Relaxed structures from a DFT study of interstitial H in amorphous In-Ga-Sn-Zn oxide (In:Ga:Sn:Zn = 2:1:1:2)

They can include metastable forms and reference structures, such as a clean host or a free molecule. Learned potentials proposed many of the starting structures, and made any amorphous part.

A periodic cell (Ga10HIn20O85Sn10Zn20, charge -1), relaxed in r2SCAN:
146
Lattice="12.0614 0 0 0 12.0614 0 0 0 12.0614" pbc="T T T"
O 9.122 0.174 0.019
O 5.049 10.43 0.041
O 1.84 2.754 0.087
O 10.258 9.531 0.128
In 5.409 1.682 0.19
O 7.271 2.655 0.203
O 0.52 8.099 0.216
Sn 0.208 10.154 0.194
O 2.524 5.689 0.492
O 3.555 0.573 0.559
O 3.771 7.99 0.651
O 11.17 2.962 0.847
Ga 2.06 7.401 0.914
In 0.971 4.433 0.962
Zn 6.649 10.1 1.014
O 6.642 7.926 1.066
O 6.642 5.102 1.2
O 4.385 3.188 1.335
Zn 11.619 1.12 1.374
O 6.143 0.24 1.678
Zn 8.364 0.132 1.836
Sn 2.781 2.1 1.799
O 9.876 7.333 1.943
Zn 4.294 11.162 1.872
Ga 5.001 7.995 2.001
Zn 9.525 9.257 2.041
Zn 7.407 3.23 2.162
Ga 10.4 3.918 2.179
In 7.926 6.418 2.158
O 0.134 9.972 2.209
O 11.656 5.244 2.321
O 7.943 10.302 2.328
Zn 5.108 4.591 2.407
O 1.196 1.024 2.463
O 10.359 0.348 2.669
O 1.997 3.753 2.736
O 8.788 4.501 2.665
O 1.672 7.414 2.719
H 6.048 2.689 2.875
O 5.163 9.542 2.975
O 4.426 6.611 3.138
O 3.767 0.852 3.199
O 2.681 10.472 3.288
O 8.077 1.431 3.35
Ga 1.374 9.157 3.428
Zn 11.045 10.846 3.536
In 11.403 6.818 3.587
In 5.921 0.921 3.677
O 10.809 2.999 3.76
O 7.293 7.347 3.923
Ga 9.769 1.451 4.047
Sn 2.008 0.165 4.098
O 9.587 9.651 4.055
O 6.057 4.658 4.156
Ga 2.622 6.603 4.265
In 0.791 3.654 4.411
In 7.366 9.52 4.351
O 12.042 8.549 4.544
O 0.983 5.783 4.808
Sn 5.643 6.465 4.896
O 0.348 11.329 4.869
O 2.577 8.393 4.968
In 4.155 9.87 5.041
O 5.967 11.155 4.986
O 1.766 1.927 5.076
Zn 9.801 4.166 5.147
O 10.082 6.094 5.141
O 5.263 1.942 5.395
O 3.757 5.76 5.504
O 10.357 1.043 5.745
O 5.616 8.348 5.669
Zn 10.347 9.053 5.679
O 8.49 2.973 5.775
O 3.021 11.661 5.834
In 6.481 3.527 5.924
O 11.635 3.835 6.147
In 3.41 1.863 6.34
Zn 8.518 6.814 6.325
Zn 1.168 8.368 6.317
O 8.331 8.829 6.353
Ga 11.647 11.957 6.412
O 6.828 5.711 6.506
O 8.182 11.746 6.533
Zn 6.143 0.065 6.776
In 11.52 5.898 6.868
O 11.333 7.996 7.024
O 10.659 10.548 7.106
Sn 8.898 1.435 7.186
O 2.158 3.226 7.422
O 3.883 9.469 7.375
In 3.102 5.122 7.463
O 6.975 1.82 7.586
O 5.005 3.948 7.624
O 1.604 6.677 7.623
Ga 8.487 10.276 7.595
O 0.409 0.83 7.739
O 4.442 0.755 7.808
O 9.467 5.882 7.825
In 5.73 8.559 7.826
Sn 0.124 2.892 7.892
O 1.318 9.676 7.977
In 2.907 11.271 7.998
O 10.109 2.621 8.195
O 4.498 6.638 8.191
O 6.631 10.487 8.268
Zn 2.865 8.118 8.39
Sn 6.165 5.539 8.52
O 11.837 4.79 8.622
Sn 11.462 9.322 8.593
O 7.222 7.288 8.763
Zn 9.202 4.262 8.86
In 5.504 2.248 8.979
O 9.339 9.379 9.052
Zn 9.265 7.24 9.207
O 9.057 0.221 9.321
O 7.184 4.02 9.311
O 2.194 0.826 9.831
O 2.51 4.626 9.754
In 0.867 6.171 9.772
O 11.313 7.648 9.78
O 3.902 10.948 9.842
O 0.348 2.559 9.914
Zn 0.217 0.545 10.018
O 5.338 8.756 10.02
O 11.479 10.684 10.09
O 2.584 7.461 10.219
Sn 5.901 10.783 10.217
O 6.336 0.724 10.444
Ga 2.374 2.743 10.362
O 4.288 2.684 10.564
O 5.79 5.818 10.643
O 9.269 3.602 10.718
Sn 9.418 10.761 10.708
In 8.436 1.663 10.784
In 3.783 5.81 10.935
Zn 11.144 3.606 10.968
In 6.884 7.717 11.009
O 8.778 6.782 11.114
Zn 3.654 9.088 11.087
O 7.578 9.955 11.123
Ga 2.853 11.815 11.158
Zn 7.266 4.486 11.424
O 11.836 5.423 11.482
O 2.117 10.225 11.689
In 10.675 7.21 11.941
O 0.143 0.075 11.976

A periodic cell (Ga10HIn20O85Sn10Zn20, charge -1), relaxed in HSE06:
146
Lattice="12.0614 0 0 0 12.0614 0 0 0 12.0614" pbc="T T T"
O 9.091 0.149 0.025
O 5.064 10.441 0.029
O 1.851 2.758 0.095
O 10.266 9.535 0.124
In 5.398 1.663 0.187
O 7.245 2.643 0.189
O 0.513 8.108 0.22
Sn 0.205 10.156 0.193
O 2.516 5.695 0.481
O 3.552 0.568 0.554
O 3.757 7.994 0.655
O 11.194 2.978 0.866
Ga 2.05 7.403 0.911
In 0.98 4.433 0.962
O 6.622 7.915 1.049
Zn 6.663 10.055 0.991
O 6.628 5.111 1.2
Zn 11.637 1.127 1.378
O 4.388 3.153 1.354
O 6.139 0.251 1.692
Sn 2.78 2.086 1.8
Zn 8.349 0.11 1.85
O 9.863 7.323 1.938
Zn 4.324 11.172 1.871
Ga 4.989 7.992 1.999
Zn 9.533 9.246 2.048
Zn 7.428 3.204 2.141
Ga 10.422 3.94 2.189
In 7.918 6.413 2.151
O 0.138 9.977 2.201
O 11.666 5.271 2.304
O 7.933 10.278 2.329
Zn 5.125 4.566 2.413
O 1.215 1.001 2.463
O 8.792 4.503 2.606
O 10.364 0.361 2.667
O 1.976 3.725 2.727
O 1.687 7.431 2.716
H 6.057 2.711 2.907
O 5.14 9.544 2.96
O 3.77 0.844 3.199
O 4.423 6.626 3.152
O 8.08 1.434 3.348
O 2.669 10.471 3.316
Ga 1.369 9.157 3.423
Zn 11.063 10.865 3.532
In 11.414 6.8 3.608
In 5.916 0.937 3.678
O 10.812 3.022 3.774
O 7.269 7.357 3.898
Ga 9.775 1.463 4.028
Sn 2.019 0.162 4.104
O 9.593 9.677 4.05
O 6.043 4.672 4.175
Ga 2.635 6.618 4.264
In 7.38 9.519 4.348
In 0.814 3.656 4.424
O 12.038 8.54 4.533
O 1.008 5.774 4.78
Sn 5.639 6.478 4.895
O 0.349 11.362 4.874
O 2.578 8.397 4.971
In 4.162 9.865 5.018
O 5.98 11.148 4.974
O 1.798 1.932 5.06
Zn 9.833 4.15 5.196
O 10.096 6.089 5.16
O 5.269 1.939 5.407
O 3.766 5.78 5.512
O 10.329 1.045 5.732
O 5.619 8.351 5.671
Zn 10.353 9.072 5.677
O 8.468 2.997 5.795
O 3.031 11.654 5.836
In 6.464 3.541 5.921
O 11.664 3.853 6.157
In 3.411 1.856 6.343
Zn 1.167 8.366 6.315
O 8.345 8.836 6.345
Zn 8.514 6.813 6.353
Ga 11.632 11.98 6.411
O 6.816 5.724 6.508
O 8.188 11.756 6.567
Zn 6.151 0.066 6.772
In 11.503 5.908 6.899
O 11.339 8.001 7.026
O 10.68 10.552 7.105
Sn 8.886 1.456 7.17
O 2.163 3.236 7.401
O 3.885 9.446 7.374
In 3.104 5.122 7.453
O 6.976 1.821 7.607
O 5.016 3.949 7.626
O 1.601 6.662 7.621
Ga 8.483 10.273 7.603
O 0.393 0.863 7.722
O 4.435 0.754 7.803
O 9.466 5.884 7.847
In 5.72 8.554 7.829
Sn 0.131 2.903 7.899
O 1.323 9.675 7.979
In 2.939 11.237 7.982
O 10.11 2.624 8.162
O 4.489 6.625 8.199
O 6.627 10.47 8.27
Zn 2.853 8.101 8.392
Sn 6.155 5.543 8.516
O 11.842 4.791 8.625
Sn 11.471 9.327 8.59
O 7.203 7.286 8.755
Zn 9.185 4.243 8.869
In 5.494 2.236 8.975
O 9.351 9.384 9.044
Zn 9.27 7.26 9.214
O 7.176 4.05 9.324
O 9.062 0.207 9.35
O 2.192 0.83 9.843
O 2.51 4.62 9.758
In 0.863 6.165 9.776
O 11.331 7.657 9.772
O 3.913 10.951 9.833
O 0.353 2.564 9.91
Zn 0.22 0.545 10.02
O 5.34 8.757 10.023
O 11.475 10.675 10.084
O 2.57 7.456 10.222
Sn 5.909 10.775 10.213
O 6.325 0.709 10.44
Ga 2.377 2.739 10.372
O 4.293 2.666 10.557
O 5.761 5.828 10.637
O 9.274 3.541 10.707
Sn 9.424 10.755 10.711
In 8.423 1.634 10.798
In 3.763 5.824 10.92
Zn 11.142 3.601 10.982
In 6.878 7.708 10.998
O 8.785 6.823 11.11
Zn 3.66 9.097 11.101
O 7.582 9.944 11.104
Ga 2.865 11.812 11.147
Zn 7.191 4.464 11.423
O 11.835 5.429 11.483
O 2.103 10.236 11.671
In 10.678 7.216 11.943
O 0.101 0.061 11.972

A periodic cell (Ga10HIn20O85Sn10Zn20, charge -1), relaxed in r2SCAN:
146
Lattice="12.0614 0 0 0 12.0614 0 0 0 12.0614" pbc="T T T"
O 2.053 2.777 0.05
O 10.197 9.494 0.034
O 5.03 10.39 0.023
In 5.418 1.566 0.109
O 7.219 2.66 0.109
Sn 0.113 10.201 0.108
O 0.47 8.17 0.15
O 2.483 5.728 0.5
O 3.811 7.877 0.459
O 3.553 0.49 0.56
Ga 2.026 7.473 0.781
O 11.273 2.988 0.894
In 1.026 4.369 0.941
O 6.609 7.882 1.048
Zn 6.577 10.135 1.094
O 6.544 5.049 1.246
Zn 11.57 1.128 1.449
O 6.242 0.228 1.589
O 4.688 2.833 1.71
Zn 8.291 0.185 1.792
Sn 2.822 2.011 1.789
Zn 3.977 10.948 1.792
Ga 4.942 7.916 1.912
Zn 7.418 3.329 1.986
O 9.893 7.387 1.976
Zn 9.628 9.336 2.049
In 7.931 6.447 2.072
O 11.787 10.122 2.136
Ga 10.502 3.973 2.229
O 11.727 5.332 2.223
O 7.958 10.291 2.334
Zn 4.955 4.618 2.392
O 8.842 4.575 2.445
O 1.173 1.033 2.504
O 1.657 7.709 2.558
O 10.083 0.624 2.709
O 2.131 3.705 2.688
O 4.937 9.487 2.849
O 4.261 6.489 3
O 3.715 0.716 3.201
O 7.77 1.792 3.202
Ga 1.027 9.35 3.216
O 2.464 10.453 3.206
In 5.812 0.831 3.555
In 11.391 6.768 3.609
Zn 10.795 11.181 3.623
O 10.846 3.098 3.828
Ga 2.599 6.809 3.933
O 7.292 7.295 3.875
Ga 9.472 1.78 4.116
O 9.604 9.743 4.103
Sn 1.969 0.138 4.152
O 5.804 4.522 4.208
In 7.46 9.51 4.404
In 1.134 3.712 4.504
O 0.014 8.527 4.51
O 1.155 5.856 4.575
O 5.986 11.142 4.833
O 0.275 11.292 4.833
Sn 5.718 6.49 4.946
In 4.191 9.819 5.014
H 3.942 4.319 5.064
O 2.787 8.222 5.096
O 1.696 1.808 5.24
O 10.202 6.059 5.233
O 5.35 1.831 5.335
Zn 10.066 4.126 5.372
O 8.633 2.87 5.579
O 3.16 4.091 5.606
O 10.264 0.933 5.659
O 5.836 8.539 5.657
Zn 10.417 9.052 5.665
O 3.031 11.523 5.79
In 6.606 3.425 5.86
O 11.93 3.91 6.214
Zn 1.234 8.399 6.215
In 3.466 1.971 6.346
Zn 8.599 6.745 6.377
O 8.475 8.727 6.361
Ga 11.611 11.953 6.388
O 6.995 5.538 6.491
O 8.12 11.665 6.525
Zn 6.132 0.108 6.6
In 11.59 5.923 7.02
O 11.458 8.007 6.99
O 10.651 10.532 7.116
Sn 8.964 1.285 7.248
O 3.91 9.415 7.383
O 7.073 1.892 7.498
O 1.644 6.515 7.613
Ga 8.477 10.184 7.569
O 4.505 0.716 7.725
O 5.049 3.868 7.657
In 3.088 4.914 7.663
O 0.247 0.795 7.79
In 5.754 8.533 7.811
O 2.232 2.927 7.927
O 9.547 5.872 7.888
O 1.346 9.67 7.935
O 10.11 2.696 8.039
Sn 0.14 2.845 7.974
O 4.524 6.55 8.017
In 2.95 11.236 7.954
Zn 2.872 8.02 8.264
O 6.673 10.419 8.295
Sn 6.198 5.479 8.469
Sn 11.504 9.312 8.574
O 11.854 4.734 8.732
O 7.243 7.238 8.726
In 5.578 2.179 8.944
Zn 9.218 4.248 8.892
O 9.356 9.362 9.051
O 9.115 0.275 9.246
O 7.213 3.99 9.342
Zn 9.282 7.235 9.251
O 11.325 7.63 9.742
O 2.156 0.738 9.79
O 2.586 4.679 9.841
In 0.885 6.163 9.823
O 3.887 10.907 9.84
Zn 0.177 0.532 10.019
O 0.337 2.516 9.997
O 5.329 8.7 9.987
O 2.564 7.508 10.148
O 11.491 10.673 10.087
Ga 2.412 2.702 10.221
Sn 5.9 10.725 10.199
O 6.391 0.657 10.383
O 4.319 2.553 10.527
O 5.796 5.819 10.605
O 9.324 3.562 10.717
Sn 9.375 10.734 10.662
In 8.463 1.673 10.763
Zn 11.174 3.624 11.009
In 3.812 5.957 10.993
In 6.896 7.722 10.986
Zn 3.611 9.114 10.983
O 8.764 6.749 11.149
O 7.557 9.925 11.119
Ga 2.819 11.792 11.137
Zn 7.169 4.485 11.385
O 11.851 5.441 11.504
O 2.108 10.237 11.83
O 0.082 0.122 11.998
O 9.115 0.154 12.022
In 10.662 7.188 11.98

A periodic cell (Ga10HIn20O85Sn10Zn20, charge -1), relaxed in HSE06:
146
Lattice="12.0614 0 0 0 12.0614 0 0 0 12.0614" pbc="T T T"
O 10.195 9.503 0.016
O 5.017 10.405 0.01
In 5.414 1.545 0.114
O 7.2 2.649 0.103
O 2.058 2.796 0.079
Sn 0.095 10.214 0.096
O 0.451 8.192 0.151
O 3.783 7.888 0.444
O 2.444 5.745 0.451
O 3.546 0.498 0.553
Ga 2.004 7.481 0.766
O 11.299 3.003 0.924
In 1.032 4.383 0.969
O 6.589 7.863 1.048
Zn 6.549 10.125 1.111
O 6.539 5.049 1.259
Zn 11.582 1.136 1.474
O 6.249 0.222 1.581
O 4.687 2.813 1.713
Zn 8.295 0.155 1.795
Sn 2.825 2.01 1.797
Zn 3.933 10.94 1.78
Ga 4.919 7.891 1.895
Zn 7.426 3.332 1.988
O 9.88 7.374 1.979
In 7.909 6.445 2.114
Zn 9.637 9.326 2.058
O 11.757 10.123 2.121
Ga 10.513 3.977 2.256
O 11.742 5.327 2.26
O 7.951 10.261 2.334
Zn 4.959 4.604 2.412
O 8.853 4.585 2.388
O 1.19 1.042 2.519
O 1.639 7.711 2.539
O 10.073 0.619 2.716
O 2.139 3.698 2.698
O 4.901 9.468 2.826
O 4.201 6.46 2.91
O 2.414 10.483 3.13
O 3.723 0.708 3.192
O 7.761 1.789 3.197
Ga 1.013 9.348 3.18
In 5.808 0.846 3.529
In 11.415 6.754 3.636
Zn 10.804 11.188 3.638
O 10.816 3.084 3.839
Ga 2.622 6.843 3.912
O 7.256 7.293 3.898
Ga 9.453 1.774 4.12
O 9.592 9.764 4.118
Sn 1.993 0.127 4.151
O 5.87 4.505 4.184
In 7.476 9.502 4.413
In 1.212 3.737 4.538
O 12.056 8.54 4.48
O 1.202 5.87 4.567
O 6.015 11.172 4.776
O 0.288 11.327 4.845
Sn 5.663 6.474 4.988
O 2.763 8.296 5.032
In 4.252 9.799 4.983
H 3.969 4.358 5.088
O 1.775 1.807 5.223
O 10.233 6.037 5.25
O 5.368 1.831 5.335
Zn 10.108 4.085 5.414
O 8.63 2.859 5.58
O 3.197 4.107 5.623
O 10.229 0.906 5.665
O 5.906 8.649 5.695
Zn 10.417 9.063 5.677
In 6.623 3.429 5.84
O 3.055 11.44 5.751
O 11.98 3.922 6.215
Zn 1.237 8.495 6.178
In 3.496 2.01 6.36
Zn 8.598 6.718 6.386
O 8.521 8.706 6.384
Ga 11.605 11.969 6.396
Zn 6.139 0.147 6.537
O 7.007 5.495 6.527
O 8.105 11.663 6.571
In 11.602 5.94 7.034
O 11.502 8.019 6.982
O 10.674 10.536 7.119
Sn 8.959 1.281 7.264
O 3.902 9.341 7.401
O 7.08 1.911 7.512
O 1.65 6.48 7.63
Ga 8.452 10.163 7.579
O 4.496 0.705 7.693
O 5.045 3.845 7.678
In 3.09 4.901 7.695
O 0.235 0.83 7.782
In 5.751 8.515 7.823
O 2.23 2.94 7.903
O 9.561 5.879 7.904
O 1.346 9.704 7.912
In 3.004 11.176 7.905
O 10.118 2.713 7.98
Sn 0.15 2.86 7.983
O 4.515 6.509 8.091
Zn 2.854 7.968 8.262
O 6.671 10.379 8.324
Sn 6.198 5.461 8.474
Sn 11.518 9.324 8.567
O 11.854 4.74 8.726
O 7.219 7.223 8.727
In 5.566 2.151 8.94
Zn 9.221 4.238 8.899
O 9.367 9.377 9.049
O 9.11 0.283 9.249
Zn 9.287 7.258 9.243
O 7.207 4.011 9.378
O 11.35 7.648 9.721
O 2.164 0.773 9.823
In 0.866 6.149 9.84
O 3.896 10.915 9.813
O 2.58 4.667 9.855
Zn 0.192 0.545 10.028
O 0.351 2.536 9.996
O 5.327 8.693 10.006
O 11.487 10.677 10.078
O 2.528 7.507 10.151
Sn 5.902 10.708 10.205
Ga 2.416 2.703 10.262
O 6.375 0.641 10.376
O 4.333 2.54 10.53
O 5.766 5.83 10.621
O 9.358 3.483 10.68
Sn 9.37 10.729 10.654
In 8.444 1.655 10.771
Zn 11.182 3.614 11.044
In 3.787 5.986 10.966
In 6.892 7.717 10.992
Zn 3.6 9.123 10.976
O 8.777 6.81 11.128
O 7.555 9.92 11.11
Ga 2.841 11.792 11.12
Zn 7.036 4.46 11.408
O 11.829 5.455 11.521
O 2.082 10.258 11.793
O 0.029 0.122 12.001
O 9.085 0.133 12.007
In 10.649 7.208 11.985

A periodic cell (Ga10In20O85Sn10Zn20), relaxed in r2SCAN:
145
Lattice="12.0614 0 0 0 12.0614 0 0 0 12.0614" pbc="T T T"
O 10.203 9.493 0.026
O 5.01 10.381 0.027
In 5.409 1.542 0.117
O 7.186 2.665 0.088
O 2.09 2.788 0.066
Sn 0.117 10.202 0.116
O 0.486 8.171 0.2
O 3.83 7.852 0.529
O 3.555 0.486 0.562
O 2.529 5.714 0.596
Ga 2.034 7.46 0.821
O 11.324 2.985 0.92
In 1.048 4.359 0.985
O 6.595 7.899 1.032
Zn 6.582 10.16 1.069
O 6.443 5.066 1.271
Zn 11.593 1.13 1.485
O 6.276 0.206 1.581
Zn 8.311 0.183 1.777
Sn 2.827 1.993 1.812
O 4.722 2.771 1.788
Zn 3.934 10.928 1.812
In 7.96 6.465 1.908
Zn 7.402 3.336 1.965
O 9.913 7.405 1.984
Ga 4.967 7.922 1.96
Zn 9.666 9.356 2.05
O 11.77 10.117 2.145
Ga 10.512 3.982 2.226
O 8.844 4.599 2.211
O 11.734 5.349 2.236
O 7.971 10.28 2.313
O 1.195 1.021 2.546
Zn 4.929 4.553 2.473
O 1.722 7.712 2.601
O 10.062 0.628 2.705
O 2.187 3.709 2.725
O 4.945 9.485 2.889
O 3.741 0.638 3.19
O 7.739 1.817 3.203
Ga 1.006 9.339 3.222
O 2.447 10.427 3.222
O 4.367 6.547 3.268
In 5.818 0.798 3.543
In 11.347 6.754 3.642
Zn 10.813 11.218 3.634
O 7.374 7.367 3.745
O 10.728 3.11 3.821
Ga 2.571 6.806 4.01
Ga 9.425 1.787 4.114
O 9.614 9.777 4.112
Sn 2.005 0.126 4.2
O 5.984 4.569 4.18
In 7.488 9.542 4.353
O 0.003 8.52 4.523
In 1.361 3.788 4.643
O 1.101 5.896 4.616
Sn 5.951 6.449 4.797
O 0.274 11.319 4.849
O 5.986 11.042 4.874
In 4.163 9.752 5.023
O 2.783 8.167 5.194
O 1.812 1.811 5.274
O 5.405 1.815 5.314
O 10.167 6.044 5.27
Zn 10.105 4.085 5.416
O 8.605 2.885 5.621
O 5.685 8.235 5.632
O 10.236 0.94 5.654
O 3.172 4.243 5.699
Zn 10.409 9.081 5.668
O 3.017 11.403 5.786
In 6.594 3.426 5.905
O 11.957 3.898 6.224
Zn 1.202 8.391 6.254
O 8.373 8.758 6.328
In 3.552 2.205 6.363
Ga 11.587 11.972 6.394
O 6.944 5.625 6.456
Zn 8.625 6.791 6.461
O 8.092 11.687 6.529
Zn 6.109 0.118 6.597
In 11.582 5.921 7.033
O 11.391 8.011 7.003
O 10.628 10.541 7.118
Sn 8.952 1.3 7.253
O 3.934 9.427 7.397
O 7.068 1.898 7.542
Ga 8.452 10.203 7.567
O 4.479 0.767 7.678
O 5.083 3.848 7.654
In 3.035 4.96 7.659
O 1.598 6.585 7.672
O 0.236 0.8 7.794
In 5.734 8.486 7.808
O 9.537 5.881 7.931
In 2.954 11.278 7.932
O 10.111 2.704 8.038
Sn 0.145 2.845 8
O 2.236 2.924 8.046
O 4.517 6.544 8.003
O 1.339 9.661 7.952
Zn 2.849 8.085 8.321
O 6.647 10.383 8.276
Sn 6.169 5.48 8.487
Sn 11.488 9.321 8.581
O 11.849 4.741 8.744
O 7.241 7.226 8.733
Zn 9.235 4.245 8.925
In 5.563 2.156 8.962
O 9.338 9.357 9.042
O 9.093 0.263 9.24
O 7.231 4.035 9.349
Zn 9.291 7.234 9.307
O 2.147 0.727 9.796
In 0.882 6.176 9.837
O 11.315 7.645 9.775
O 3.884 10.916 9.824
O 2.586 4.718 9.862
Zn 0.176 0.538 10.045
O 0.329 2.516 10.024
O 5.308 8.689 9.991
O 11.483 10.683 10.092
Ga 2.41 2.71 10.201
O 2.573 7.522 10.203
Sn 5.882 10.712 10.182
O 6.377 0.637 10.386
O 4.324 2.568 10.542
O 5.775 5.83 10.61
O 9.34 3.537 10.73
Sn 9.37 10.73 10.658
In 8.458 1.67 10.759
In 3.801 5.948 11.043
In 6.883 7.735 10.973
Zn 3.622 9.109 11.041
Zn 11.184 3.621 11.051
O 7.543 9.927 11.111
Ga 2.823 11.787 11.135
O 8.749 6.766 11.222
Zn 7.077 4.474 11.393
O 11.877 5.445 11.528
O 2.115 10.237 11.85
O 0.083 0.12 12.024
O 9.112 0.151 12.01
In 10.689 7.184 12.005
